Relaxed surfaces of ZrLu4N4 (C2/m)

Miller indices refer to the conventional cell with roughly a = 11.2 Å, b = 3.4 Å, c = 8.2 Å, beta = 119.9°. A slab's termination, or an adsorbate's site, needn't be the most stable one. Unless it was free, the lattice is the bulk crystal's, which may come from another functional.

A (001) slab (8 Lu, 8 N and 2 Zr atoms), relaxed in r2SCAN:
18
Lattice="3.329 0 0 -1.6645 5.5349 0 0 0 27.8755" pbc="T T F"
Lu 0 5.136 7.649
N 0 0.908 8.361
Lu 1.664 2.478 8.974
N 0 4.071 9.664
Zr 0 0 10.41
N 1.664 1.502 11.055
Lu 0 3.035 11.727
N 1.664 4.553 12.514
Lu 1.664 0.423 13.163
Lu 1.664 3.649 14.713
N 0 5.054 15.361
Lu 0 1.036 16.148
N 1.664 2.57 16.821
Zr 0 4.071 17.466
N 0 0 18.212
Lu 1.664 1.593 18.901
N 0 3.164 19.514
Lu 1.664 4.47 20.226

A (31-2) slab (20 Lu, 20 N and 5 Zr atoms), relaxed in r2SCAN:
45
Lattice="7.4369 0 0 -0.0285 7.4545 0 0 0 24.8536" pbc="T T F"
Lu 2.877 6.065 7.563
N 2.173 0.707 7.743
Lu 1.377 2.947 7.748
N 0.708 5.272 7.736
N 5.209 6.725 7.738
Lu 4.543 1.397 7.759
N 6.714 2.191 7.775
Lu 6.005 4.533 7.779
Zr 7.428 0.006 7.912
N 7.426 0.008 10.031
Lu 2.227 0.815 10.01
N 4.472 1.489 10.029
N 1.473 2.98 10.024
Zr 6.682 2.237 10.098
Lu 3.763 3.638 10.134
N 5.958 4.45 10.058
Lu 0.69 5.193 10.089
Lu 5.209 6.697 10.11
Lu 1.451 3.032 12.323
Lu 4.532 1.479 12.44
N 6.683 2.241 12.404
N 3.726 3.718 12.405
Zr 5.947 4.454 12.427
N 0.73 5.191 12.448
N 5.211 6.668 12.449
Lu 7.362 7.43 12.414
Lu 3.006 5.876 12.53
Lu 6.685 2.212 14.743
Lu 0.694 5.271 14.72
Lu 2.258 0.639 14.843
N 4.496 1.446 14.823
Lu 3.767 3.715 14.765
N 5.935 4.459 14.795
N 2.983 5.928 14.83
Zr 5.211 6.671 14.755
N -0.015 7.419 14.824
Zr 4.494 1.448 16.942
Lu 7.379 0.057 17.095
N 2.312 0.747 17.11
N 6.685 2.183 17.116
N 3.748 3.636 17.118
Lu 5.889 4.376 17.075
Lu 3.079 5.962 17.105
N 5.18 6.717 17.079
Lu 1.579 2.843 17.29

A (101) slab (20 Lu, 20 N and 5 Zr atoms), relaxed in r2SCAN:
45
Lattice="3.329 0 0 0 16.7229 0 0 0 24.7514" pbc="T T F"
Lu 0 9.919 7.619
Lu 0 0.222 7.686
N 1.664 1.722 7.701
N 1.664 8.309 7.7
N 1.664 11.661 7.713
Lu 0 13.171 7.688
Lu 0 3.454 7.759
N 1.664 5.109 7.762
Zr 0 6.707 7.876
N 0 0.058 9.939
Zr 1.664 1.701 10.032
N 0 3.329 9.997
N 0 6.732 10.01
N 0 13.345 9.976
Lu 1.664 15.071 10.027
Lu 1.664 5.008 10.053
Lu 1.664 8.321 10.082
Lu 1.664 11.801 10.089
Lu 0 16.705 12.243
N 1.664 1.676 12.319
Lu 0 3.219 12.344
N 1.664 15.021 12.317
Lu 0 6.858 12.407
N 1.664 8.401 12.433
N 1.664 11.779 12.435
Zr 0 13.4 12.376
Lu 0 10.095 12.508
Lu 1.664 1.756 14.669
N 0 3.345 14.742
Lu 1.664 5.069 14.699
Zr 1.664 8.376 14.719
Lu 1.664 11.729 14.725
Lu 1.664 14.999 14.662
N 0 6.748 14.755
N 0 10.019 14.812
N 0 13.455 14.776
Zr 0 3.371 16.875
N 1.664 4.968 16.989
Lu 0 6.623 16.992
N 1.664 15.139 17.038
Lu 0 0.158 17.133
N 1.664 1.768 17.052
N 1.664 8.355 17.051
Lu 0 9.855 17.065
Lu 0 13.629 17.063

A (20-1) slab (12 Lu, 12 N and 3 Zr atoms), relaxed in r2SCAN:
27
Lattice="3.329 0 0 1.6645 7.2483 0 0 0 30.4399" pbc="T T F"
Lu 3.329 5.546 7.697
N 1.664 0.323 8.441
Lu 1.664 2.531 8.681
N 1.664 5.056 9.202
Zr 3.329 0.011 9.829
N 3.329 2.291 10.261
Lu 3.329 4.577 10.738
N 3.329 6.875 11.431
Lu 1.664 1.861 11.966
Lu 1.664 6.527 13.047
N 3.329 1.494 13.622
Lu 3.329 3.744 14.246
N 3.329 6.094 14.695
Zr 1.664 1.118 15.22
N 1.664 3.389 15.744
Lu 1.664 5.739 16.194
N 3.329 0.741 16.818
Lu 3.329 2.956 17.393
Lu 1.664 0.374 18.474
N 1.664 2.608 19.009
Lu 1.664 4.906 19.702
N 1.664 7.192 20.179
Zr 3.329 2.224 20.611
N 3.329 4.427 21.237
Lu 3.329 6.953 21.759
N 1.664 1.912 21.999
Lu 1.664 3.938 22.743
